Relaxed structures from a DFT study of these cases, among others:
- the reaction AlH2* + F* + H2(g) → AlH3* + HF(g) at a top Al atom (originally bonded to 5 F) on α-AlF3(01-12) at its fivefold site
- the reaction AlH3* → Al vacancy + AlH3(g) at a top Al atom (originally bonded to 5 F) on α-AlF3(01-12) at its fivefold site
- the reaction Al* + 3 F* → Al vacancy + AlF3(g) at a top Al atom (originally bonded to 5 F) on α-AlF3(01-12) at its fivefold site
- the reaction Al* + 3 F* + 3 H2(g) → Al vacancy + AlH3(g) + 3 HF(g) at a top Al atom (originally bonded to 5 F) on α-AlF3(01-12) at its fivefold site
- the vacancy left by removing a top Al atom (originally bonded to 5 F) and 3 F on α-AlF3(01-12) at its fivefold site
- the etch reaction AlF3(s) + 3 H2(g) → AlH3(g) + 3 HF(g) of bulk AlF3 (R-3c)
- gaseous AlH3
- the reaction AlH2* + F* + SiH4(g) → AlH3* + SiH3F(g) at a top Al atom (originally bonded to 5 F) on α-AlF3(01-12) at its fivefold site

They can include metastable forms and reference structures, such as a clean host or a free molecule. Learned potentials proposed many of the starting structures, and made any amorphous part.

A slab (Al48F141H3), relaxed in r2SCAN+rVV10 with the first 56 atoms held:
192
Lattice="13.872 0 0 0.5614 13.8607 0 0 0 30" pbc="T T F"
F 6.68 0.451 6
F 13.616 0.451 6.001
F 3.353 3.916 6
F 10.285 3.914 6.001
F 6.958 7.379 6.001
F 13.898 7.383 6
F 3.633 10.847 6
F 10.57 10.849 6
F 1.965 0.369 7.363
F 8.901 0.369 7.363
F 3.991 1.794 7.396
F 10.927 1.794 7.397
F 5.574 3.834 7.363
F 12.509 3.834 7.362
F 0.663 5.26 7.395
F 7.6 5.259 7.396
F 2.246 7.3 7.363
F 9.181 7.299 7.362
F 4.272 8.725 7.396
F 11.207 8.725 7.395
F 5.854 10.765 7.363
F 12.791 10.765 7.363
F 0.944 12.19 7.396
F 7.88 12.19 7.396
Al 0.153 0.141 7.579
Al 7.089 0.141 7.579
Al 3.762 3.606 7.579
Al 10.697 3.606 7.58
Al 0.434 7.072 7.579
Al 7.37 7.071 7.579
Al 4.042 10.536 7.579
Al 10.978 10.537 7.579
Al 3.605 0.18 7.966
Al 10.541 0.18 7.967
Al 0.277 3.646 7.966
Al 7.214 3.645 7.967
Al 3.886 7.111 7.966
Al 10.822 7.111 7.965
Al 0.559 10.576 7.966
Al 7.494 10.576 7.966
F 6.93 1.913 8.076
F 13.866 1.913 8.076
F 2.002 3.298 8.083
F 8.938 3.297 8.086
F 3.603 5.378 8.076
F 10.539 5.378 8.075
F 5.611 6.763 8.085
F 12.546 6.763 8.082
F 7.211 8.843 8.075
F 14.147 8.843 8.077
F 2.283 10.227 8.084
F 9.219 10.228 8.083
F 3.883 12.308 8.076
F 10.819 12.308 8.077
F 5.891 13.693 8.084
F 12.827 13.693 8.084
F 4.134 3.341 9.43
F 11.073 3.34 9.423
F 0.814 6.804 9.422
F 7.748 6.804 9.423
F 4.421 10.269 9.424
F 11.356 10.27 9.425
F 1.095 13.735 9.424
F 8.028 13.735 9.425
F 3.297 0.602 9.617
F 10.231 0.599 9.617
F 6.901 4.067 9.616
F 13.846 4.071 9.615
F 3.574 7.531 9.617
F 10.507 7.538 9.612
F 7.185 10.999 9.616
F 14.12 10.999 9.616
F 5.459 0.595 10.884
F 12.396 0.596 10.876
F 0.671 2.015 10.886
F 7.607 2.014 10.883
F 2.13 4.059 10.911
F 9.066 4.065 10.88
F 4.275 5.478 10.888
F 11.214 5.482 10.868
F 5.737 7.523 10.879
F 12.676 7.53 10.871
F 0.952 8.945 10.88
F 7.885 8.945 10.881
F 2.412 10.992 10.879
F 9.348 10.99 10.883
F 4.558 12.409 10.886
F 11.493 12.407 10.892
Al 0.274 0.275 11.142
Al 7.212 0.275 11.144
Al 10.817 3.742 11.145
Al 0.553 7.207 11.139
Al 7.49 7.205 11.14
Al 4.163 10.67 11.142
Al 11.1 10.668 11.144
Al 3.887 3.739 11.152
Al 10.962 7.206 11.343
Al 3.746 0.277 11.356
Al 10.683 0.28 11.354
Al 0.409 3.744 11.351
Al 7.357 3.743 11.351
Al 4.024 7.207 11.354
Al 0.699 10.673 11.352
Al 7.635 10.673 11.354
F 3.499 2.04 11.621
F 10.428 2.041 11.611
F 5.606 3.418 11.617
F 12.533 3.415 11.597
F 7.104 5.505 11.615
F 14.035 5.508 11.611
F 2.27 6.885 11.613
F 9.208 6.884 11.609
F 3.776 8.971 11.615
F 10.714 8.968 11.614
F 5.88 10.349 11.612
F 12.818 10.347 11.61
F 7.385 12.437 11.617
F 14.322 12.436 11.615
F 2.554 13.815 11.613
F 9.49 13.814 11.612
F 6.903 0.743 12.881
F 13.842 0.737 12.881
F 3.606 4.203 12.894
F 10.536 4.218 12.871
F 7.179 7.675 12.873
F 14.118 7.672 12.876
F 3.854 11.133 12.88
F 10.793 11.109 12.886
F 4.133 0.001 13.076
F 11.088 0.005 13.065
F 0.744 3.467 13.081
F 7.753 3.462 13.072
F 4.41 6.934 13.074
F 11.366 6.938 13.06
F 1.092 10.397 13.069
F 8.023 10.401 13.072
F 2.113 0.614 14.432
F 9.065 0.596 14.38
F 4.242 2.135 14.412
F 11.17 2.153 14.408
F 0.896 5.592 14.385
F 7.867 5.603 14.375
F 2.393 7.527 14.436
F 9.337 7.538 14.393
F 4.531 9.064 14.414
F 6.004 11.007 14.412
F 12.94 10.993 14.406
F 1.201 12.53 14.413
F 8.135 12.532 14.423
Al 0.37 0.408 14.532
Al 7.324 0.412 14.528
F 5.748 4.053 14.519
H 12.622 4.059 14.497
Al 0.647 7.332 14.526
Al 7.594 7.338 14.519
F 11.457 9.049 14.494
Al 4.261 10.803 14.53
Al 11.197 10.795 14.54
Al 3.988 3.87 14.551
Al 10.935 3.923 14.553
Al 3.883 0.391 14.921
Al 10.818 0.404 14.906
Al 0.51 3.855 14.912
Al 7.568 3.858 14.907
Al 4.165 7.319 14.921
Al 11.091 7.264 14.903
Al 0.829 10.782 14.912
Al 7.764 10.786 14.919
F 5.691 0.123 15.103
F 12.615 0.099 15.106
F 0.246 2.055 15.14
F 7.271 2.058 15.148
F 2.334 3.574 15.09
H 9.352 3.639 15.066
F 3.871 5.519 15.142
H 10.836 5.521 15.07
F 5.968 7.018 15.095
F 12.895 7.01 15.106
F 0.535 8.979 15.128
F 7.479 8.981 15.129
F 2.632 10.49 15.102
F 9.563 10.497 15.11
F 4.153 12.45 15.136
F 11.092 12.448 15.124
F 3.593 0.812 16.501
F 10.494 0.804 16.485
F 0.2 4.305 16.478
F 7.401 4.283 16.502
F 10.753 7.552 16.503
F 3.883 7.738 16.502
F 0.527 11.199 16.491
F 7.454 11.197 16.497

A slab (Al48F141H3), relaxed in r2SCAN+rVV10 with the first 56 atoms held:
192
Lattice="13.872 0 0 0.5614 13.8607 0 0 0 30" pbc="T T F"
F 6.68 0.451 6
F 13.616 0.451 6.001
F 3.353 3.916 6
F 10.285 3.914 6.001
F 6.958 7.379 6.001
F 13.898 7.383 6
F 3.633 10.847 6
F 10.57 10.849 6
F 1.965 0.369 7.363
F 8.901 0.369 7.363
F 3.991 1.794 7.396
F 10.927 1.794 7.397
F 5.574 3.834 7.363
F 12.509 3.834 7.362
F 0.663 5.26 7.395
F 7.6 5.259 7.396
F 2.246 7.3 7.363
F 9.181 7.299 7.362
F 4.272 8.725 7.396
F 11.207 8.725 7.395
F 5.854 10.765 7.363
F 12.791 10.765 7.363
F 0.944 12.19 7.396
F 7.88 12.19 7.396
Al 0.153 0.141 7.579
Al 7.089 0.141 7.579
Al 3.762 3.606 7.579
Al 10.697 3.606 7.58
Al 0.434 7.072 7.579
Al 7.37 7.071 7.579
Al 4.042 10.536 7.579
Al 10.978 10.537 7.579
Al 3.605 0.18 7.966
Al 10.541 0.18 7.967
Al 0.277 3.646 7.966
Al 7.214 3.645 7.967
Al 3.886 7.111 7.966
Al 10.822 7.111 7.965
Al 0.559 10.576 7.966
Al 7.494 10.576 7.966
F 6.93 1.913 8.076
F 13.866 1.913 8.076
F 2.002 3.298 8.083
F 8.938 3.297 8.086
F 3.603 5.378 8.076
F 10.539 5.378 8.075
F 5.611 6.763 8.085
F 12.546 6.763 8.082
F 7.211 8.843 8.075
F 14.147 8.843 8.077
F 2.283 10.227 8.084
F 9.219 10.228 8.083
F 3.883 12.308 8.076
F 10.819 12.308 8.077
F 5.891 13.693 8.084
F 12.827 13.693 8.084
F 4.136 3.342 9.423
F 0.81 6.808 9.424
F 7.744 6.812 9.424
F 11.354 10.25 9.413
F 4.421 10.275 9.424
F 1.106 13.729 9.421
F 8.026 13.735 9.428
F 11.047 3.361 9.483
F 3.304 0.604 9.62
F 10.193 0.636 9.586
F 6.934 4.072 9.619
F 13.854 4.061 9.619
F 3.568 7.54 9.613
F 10.511 7.505 9.623
F 7.18 11.007 9.614
F 14.113 11.003 9.614
F 12.4 0.58 10.832
F 11.487 12.394 10.788
F 5.471 0.606 10.917
F 0.687 2.003 10.888
F 7.617 2.012 10.884
F 2.139 4.068 10.89
F 4.273 5.49 10.88
F 5.729 7.54 10.872
F 12.666 7.523 10.872
F 0.939 8.951 10.884
F 7.876 8.956 10.876
F 2.406 11.001 10.874
F 9.343 10.998 10.879
F 4.559 12.419 10.882
F 9.081 4.052 10.986
F 11.203 5.463 10.99
Al 0.282 0.276 11.136
Al 7.221 0.28 11.149
Al 3.886 3.748 11.145
Al 0.543 7.204 11.142
Al 7.48 7.214 11.143
Al 4.159 10.679 11.139
Al 11.094 10.664 11.125
Al 10.683 0.256 11.25
Al 10.83 3.72 11.272
Al 4.017 7.217 11.35
Al 0.695 10.677 11.349
Al 7.628 10.679 11.35
Al 3.748 0.287 11.358
Al 0.426 3.74 11.362
Al 7.353 3.751 11.361
Al 10.953 7.204 11.367
F 3.492 2.045 11.619
F 10.452 1.976 11.64
F 5.598 3.414 11.582
F 12.566 3.378 11.61
F 7.088 5.519 11.609
F 14.04 5.505 11.615
F 2.264 6.896 11.61
F 9.193 6.904 11.619
F 3.767 8.984 11.611
F 10.703 8.982 11.605
F 5.875 10.363 11.617
F 12.809 10.364 11.613
F 7.385 12.444 11.621
F 14.316 12.442 11.612
F 2.553 13.815 11.626
F 9.507 13.788 11.595
F 7.006 0.747 12.909
F 13.794 0.726 12.887
F 3.628 4.213 12.888
F 7.157 7.701 12.873
F 14.107 7.685 12.872
F 3.846 11.154 12.875
F 10.796 11.176 12.869
F 11.654 13.694 12.944
F 10.601 4.031 13.037
F 4.152 0.007 13.073
F 0.846 3.45 13.066
F 7.655 3.469 13.074
F 4.401 6.955 13.068
F 11.356 6.994 13.074
F 1.089 10.428 13.072
F 8.023 10.403 13.071
F 2.123 0.64 14.376
H 11.082 1.908 14.403
F 4.274 2.145 14.404
F 12.684 4.036 14.367
F 0.919 5.619 14.377
F 7.857 5.649 14.403
F 2.379 7.577 14.425
F 9.315 7.643 14.385
F 4.526 9.094 14.389
F 11.495 9.108 14.384
F 6.001 11.042 14.43
F 12.944 11.073 14.395
F 8.152 12.547 14.355
F 1.198 12.563 14.446
Al 0.388 0.438 14.533
Al 0.634 7.346 14.524
Al 7.584 7.376 14.521
Al 4.255 10.825 14.523
Al 11.213 10.822 14.513
Al 10.888 0.35 14.612
Al 7.305 0.411 14.578
Al 3.998 3.892 14.552
F 5.742 4.093 14.57
F 9.095 0.543 14.776
Al 3.878 0.414 14.904
H 9.216 3.522 14.898
Al 0.526 3.878 14.906
Al 7.585 3.874 14.922
Al 10.922 3.857 14.881
Al 4.148 7.347 14.91
Al 11.075 7.354 14.906
Al 0.832 10.795 14.916
Al 7.77 10.81 14.902
F 5.677 0.083 15.116
F 2.36 3.568 15.086
F 3.848 5.554 15.129
F 10.718 5.62 15.082
F 12.885 7.046 15.11
F 5.951 7.066 15.096
F 0.513 9.009 15.114
F 7.46 9.028 15.149
F 2.627 10.511 15.109
F 9.591 10.553 15.097
F 4.128 12.471 15.125
F 12.593 0.111 15.15
F 7.203 2.046 15.163
F 0.265 2.051 15.163
F 11.139 12.512 15.171
H 11.182 3.305 16.332
F 3.562 0.826 16.482
F 0.321 4.326 16.489
F 7.41 4.273 16.528
F 3.857 7.798 16.484
F 10.781 7.856 16.466
F 0.505 11.215 16.492
F 7.521 11.298 16.473

A slab (Al48F141H3), relaxed in r2SCAN+rVV10 with the first 56 atoms held:
192
Lattice="13.872 0 0 0.5614 13.8607 0 0 0 30" pbc="T T F"
F 6.68 0.451 6
F 13.616 0.451 6.001
F 3.353 3.916 6
F 10.285 3.914 6.001
F 6.958 7.379 6.001
F 13.898 7.383 6
F 3.633 10.847 6
F 10.57 10.849 6
F 1.965 0.369 7.363
F 8.901 0.369 7.363
F 3.991 1.794 7.396
F 10.927 1.794 7.397
F 5.574 3.834 7.363
F 12.509 3.834 7.362
F 0.663 5.26 7.395
F 7.6 5.259 7.396
F 2.246 7.3 7.363
F 9.181 7.299 7.362
F 4.272 8.725 7.396
F 11.207 8.725 7.395
F 5.854 10.765 7.363
F 12.791 10.765 7.363
F 0.944 12.19 7.396
F 7.88 12.19 7.396
Al 0.153 0.141 7.579
Al 7.089 0.141 7.579
Al 3.762 3.606 7.579
Al 10.697 3.606 7.58
Al 0.434 7.072 7.579
Al 7.37 7.071 7.579
Al 4.042 10.536 7.579
Al 10.978 10.537 7.579
Al 3.605 0.18 7.966
Al 10.541 0.18 7.967
Al 0.277 3.646 7.966
Al 7.214 3.645 7.967
Al 3.886 7.111 7.966
Al 10.822 7.111 7.965
Al 0.559 10.576 7.966
Al 7.494 10.576 7.966
F 6.93 1.913 8.076
F 13.866 1.913 8.076
F 2.002 3.298 8.083
F 8.938 3.297 8.086
F 3.603 5.378 8.076
F 10.539 5.378 8.075
F 5.611 6.763 8.085
F 12.546 6.763 8.082
F 7.211 8.843 8.075
F 14.147 8.843 8.077
F 2.283 10.227 8.084
F 9.219 10.228 8.083
F 3.883 12.308 8.076
F 10.819 12.308 8.077
F 5.891 13.693 8.084
F 12.827 13.693 8.084
F 4.137 3.34 9.421
F 0.813 6.807 9.422
F 7.744 6.812 9.424
F 4.421 10.276 9.425
F 11.354 10.256 9.416
F 1.103 13.728 9.423
F 8.025 13.734 9.43
F 11.048 3.355 9.478
F 3.305 0.601 9.621
F 10.192 0.635 9.587
F 6.929 4.07 9.619
F 13.852 4.06 9.618
F 3.568 7.541 9.613
F 10.509 7.518 9.618
F 7.183 11.008 9.615
F 14.116 11.002 9.615
F 12.396 0.579 10.839
F 11.486 12.397 10.81
F 5.471 0.605 10.927
F 0.681 1.999 10.888
F 7.614 2.009 10.884
F 2.137 4.063 10.883
F 4.273 5.488 10.878
F 5.73 7.539 10.869
F 12.671 7.527 10.862
F 0.945 8.951 10.885
F 7.879 8.957 10.876
F 2.409 11.002 10.878
F 9.346 10.999 10.886
F 4.558 12.418 10.886
F 9.077 4.053 10.969
F 11.206 5.468 10.951
Al 0.279 0.274 11.138
Al 7.221 0.28 11.15
Al 3.884 3.746 11.142
Al 0.545 7.203 11.141
Al 7.482 7.214 11.143
Al 4.16 10.677 11.141
Al 11.096 10.661 11.129
Al 10.679 0.266 11.252
Al 10.828 3.731 11.265
Al 4.02 7.215 11.35
Al 0.698 10.674 11.349
Al 3.746 0.285 11.36
Al 0.424 3.739 11.36
Al 7.354 3.75 11.36
Al 10.957 7.201 11.356
Al 7.629 10.679 11.351
F 3.491 2.043 11.618
F 10.449 1.985 11.642
F 5.597 3.414 11.583
F 12.563 3.381 11.608
F 7.089 5.518 11.61
F 14.04 5.504 11.614
F 2.266 6.894 11.609
F 9.196 6.903 11.614
F 3.77 8.983 11.612
F 10.708 8.979 11.607
F 5.877 10.363 11.618
F 12.812 10.362 11.612
F 7.388 12.445 11.624
F 14.315 12.441 11.615
F 2.55 13.815 11.629
F 9.508 13.791 11.598
F 7.019 0.743 12.917
F 13.782 0.72 12.893
F 3.618 4.21 12.881
F 7.155 7.707 12.869
F 14.109 7.683 12.872
F 3.849 11.148 12.88
F 10.802 11.152 12.882
F 10.595 4.089 13.012
F 11.641 13.712 12.961
F 4.147 0.001 13.076
F 0.846 3.438 13.06
F 7.668 3.46 13.068
F 4.407 6.956 13.069
F 11.374 6.976 13.054
F 1.091 10.427 13.074
F 8.02 10.411 13.074
F 2.115 0.634 14.382
F 11.105 1.977 14.407
F 4.274 2.135 14.398
F 12.703 4.082 14.357
F 0.955 5.612 14.355
F 7.831 5.648 14.386
F 2.386 7.58 14.419
F 9.314 7.611 14.37
F 4.526 9.094 14.411
F 11.487 9.053 14.446
F 6.002 11.044 14.439
F 12.938 11.037 14.39
F 8.165 12.55 14.376
Al 0.381 0.441 14.537
Al 3.997 3.883 14.541
F 5.739 4.078 14.528
Al 0.641 7.333 14.521
Al 7.583 7.374 14.516
Al 4.254 10.823 14.53
Al 11.212 10.763 14.521
F 1.172 12.564 14.456
Al 10.882 0.292 14.632
Al 7.31 0.411 14.587
F 9.121 0.535 14.807
Al 3.876 0.411 14.905
H 9.21 3.606 14.919
Al 0.534 3.885 14.898
Al 7.576 3.886 14.917
Al 10.935 3.903 14.864
Al 11.07 7.238 14.901
Al 4.148 7.337 14.916
Al 0.826 10.782 14.918
Al 7.769 10.804 14.907
H 10.72 5.611 14.979
F 5.681 0.086 15.119
F 2.363 3.55 15.072
F 3.852 5.542 15.123
F 12.901 7.001 15.112
F 5.952 7.071 15.103
F 0.514 8.994 15.117
F 7.465 9.023 15.144
F 2.621 10.516 15.111
F 9.585 10.533 15.1
F 4.128 12.47 15.131
F 12.571 0.112 15.166
F 7.23 2.044 15.164
F 0.248 2.054 15.163
F 11.143 12.47 15.181
H 11.164 3.556 16.387
F 3.564 0.822 16.483
F 0.349 4.334 16.483
F 7.333 4.283 16.515
F 10.762 7.683 16.477
F 3.858 7.771 16.494
F 0.484 11.204 16.49
F 7.517 11.29 16.477

A slab (Al48F141H3), relaxed in r2SCAN+rVV10 with the first 56 atoms held:
192
Lattice="13.872 0 0 0.5614 13.8607 0 0 0 30" pbc="T T F"
F 6.68 0.451 6
F 13.616 0.451 6.001
F 3.353 3.916 6
F 10.285 3.914 6.001
F 6.958 7.379 6.001
F 13.898 7.383 6
F 3.633 10.847 6
F 10.57 10.849 6
F 1.965 0.369 7.363
F 8.901 0.369 7.363
F 3.991 1.794 7.396
F 10.927 1.794 7.397
F 5.574 3.834 7.363
F 12.509 3.834 7.362
F 0.663 5.26 7.395
F 7.6 5.259 7.396
F 2.246 7.3 7.363
F 9.181 7.299 7.362
F 4.272 8.725 7.396
F 11.207 8.725 7.395
F 5.854 10.765 7.363
F 12.791 10.765 7.363
F 0.944 12.19 7.396
F 7.88 12.19 7.396
Al 0.153 0.141 7.579
Al 7.089 0.141 7.579
Al 3.762 3.606 7.579
Al 10.697 3.606 7.58
Al 0.434 7.072 7.579
Al 7.37 7.071 7.579
Al 4.042 10.536 7.579
Al 10.978 10.537 7.579
Al 3.605 0.18 7.966
Al 10.541 0.18 7.967
Al 0.277 3.646 7.966
Al 7.214 3.645 7.967
Al 3.886 7.111 7.966
Al 10.822 7.111 7.965
Al 0.559 10.576 7.966
Al 7.494 10.576 7.966
F 6.93 1.913 8.076
F 13.866 1.913 8.076
F 2.002 3.298 8.083
F 8.938 3.297 8.086
F 3.603 5.378 8.076
F 10.539 5.378 8.075
F 5.611 6.763 8.085
F 12.546 6.763 8.082
F 7.211 8.843 8.075
F 14.147 8.843 8.077
F 2.283 10.227 8.084
F 9.219 10.228 8.083
F 3.883 12.308 8.076
F 10.819 12.308 8.077
F 5.891 13.693 8.084
F 12.827 13.693 8.084
F 4.138 3.341 9.425
F 11.063 3.352 9.442
F 0.813 6.803 9.421
F 7.747 6.807 9.425
F 4.421 10.269 9.423
F 11.354 10.27 9.424
F 1.094 13.732 9.42
F 8.028 13.735 9.423
F 3.294 0.604 9.615
F 10.227 0.604 9.614
F 6.922 4.07 9.619
F 13.837 4.071 9.612
F 3.574 7.533 9.616
F 10.51 7.517 9.618
F 7.184 10.998 9.616
F 14.117 11 9.615
F 5.458 0.6 10.877
F 12.395 0.596 10.868
F 0.678 2.013 10.869
F 7.608 2.016 10.881
F 2.132 4.065 10.883
F 4.275 5.481 10.885
F 11.213 5.472 10.942
F 5.736 7.53 10.88
F 12.673 7.525 10.868
F 0.948 8.945 10.878
F 7.884 8.947 10.886
F 2.41 10.993 10.876
F 9.346 10.997 10.883
F 4.558 12.411 10.88
F 11.495 12.407 10.883
F 9.076 4.071 10.951
Al 0.275 0.275 11.135
Al 7.209 0.277 11.141
Al 3.882 3.741 11.145
Al 0.552 7.206 11.138
Al 7.488 7.208 11.144
Al 4.162 10.672 11.141
Al 11.097 10.67 11.144
Al 10.827 3.729 11.18
Al 10.68 0.274 11.343
Al 0.421 3.741 11.34
Al 3.745 0.279 11.351
Al 7.348 3.744 11.359
Al 4.023 7.21 11.354
Al 10.961 7.214 11.356
Al 0.697 10.674 11.35
Al 7.633 10.676 11.355
F 3.491 2.042 11.615
F 10.425 2.03 11.621
F 5.596 3.417 11.604
F 12.549 3.396 11.606
F 7.096 5.509 11.614
F 14.037 5.504 11.608
F 2.269 6.886 11.611
F 9.206 6.888 11.615
F 3.773 8.974 11.614
F 10.707 8.975 11.608
F 12.815 10.348 11.609
F 5.878 10.352 11.612
F 7.38 12.44 11.614
F 14.318 12.438 11.612
F 2.552 13.813 11.608
F 9.488 13.81 11.607
H 10.589 4.131 12.841
F 6.899 0.739 12.877
F 13.84 0.743 12.869
F 3.588 4.205 12.886
F 7.181 7.671 12.879
F 14.116 7.676 12.872
F 3.852 11.137 12.877
F 10.793 11.123 12.886
F 4.135 0.003 13.067
F 11.086 0.01 13.056
F 0.794 3.455 13.059
F 7.703 3.456 13.072
F 4.409 6.936 13.073
F 11.371 6.973 13.066
F 1.088 10.403 13.066
F 8.024 10.409 13.074
H 11.21 2.112 14.348
F 2.116 0.614 14.405
F 9.056 0.621 14.379
F 4.232 2.14 14.405
Al 10.994 3.782 14.397
H 12.666 3.969 14.362
F 0.89 5.596 14.365
F 7.857 5.594 14.39
F 2.391 7.532 14.432
F 9.338 7.527 14.409
F 4.53 9.069 14.407
F 6.002 11.013 14.412
F 12.938 11.015 14.408
F 1.203 12.533 14.409
F 8.14 12.538 14.431
Al 0.375 0.409 14.519
Al 7.311 0.414 14.527
Al 3.974 3.877 14.544
F 5.725 4.066 14.498
Al 0.647 7.338 14.522
Al 7.595 7.33 14.526
F 11.456 9.068 14.49
Al 4.259 10.807 14.527
Al 11.196 10.813 14.544
Al 3.877 0.394 14.912
Al 10.819 0.425 14.879
Al 7.531 3.846 14.917
Al 0.512 3.851 14.881
Al 4.163 7.324 14.92
Al 11.098 7.275 14.917
Al 0.828 10.787 14.912
Al 7.762 10.786 14.921
F 9.332 3.524 14.978
F 10.874 5.456 15.003
F 5.677 0.105 15.094
F 12.615 0.111 15.084
F 0.262 2.051 15.131
F 2.327 3.584 15.101
F 3.858 5.527 15.139
F 5.964 7.023 15.098
F 12.903 7.032 15.114
F 0.537 8.989 15.12
F 7.483 8.98 15.123
F 2.631 10.492 15.099
F 9.563 10.513 15.115
F 4.144 12.453 15.132
F 11.087 12.475 15.128
F 7.209 2.048 15.151
F 10.534 0.919 16.437
F 14.006 4.31 16.43
F 3.575 0.819 16.489
F 7.319 4.275 16.505
F 10.766 7.607 16.508
F 3.878 7.755 16.498
F 0.526 11.208 16.489
F 7.448 11.19 16.5
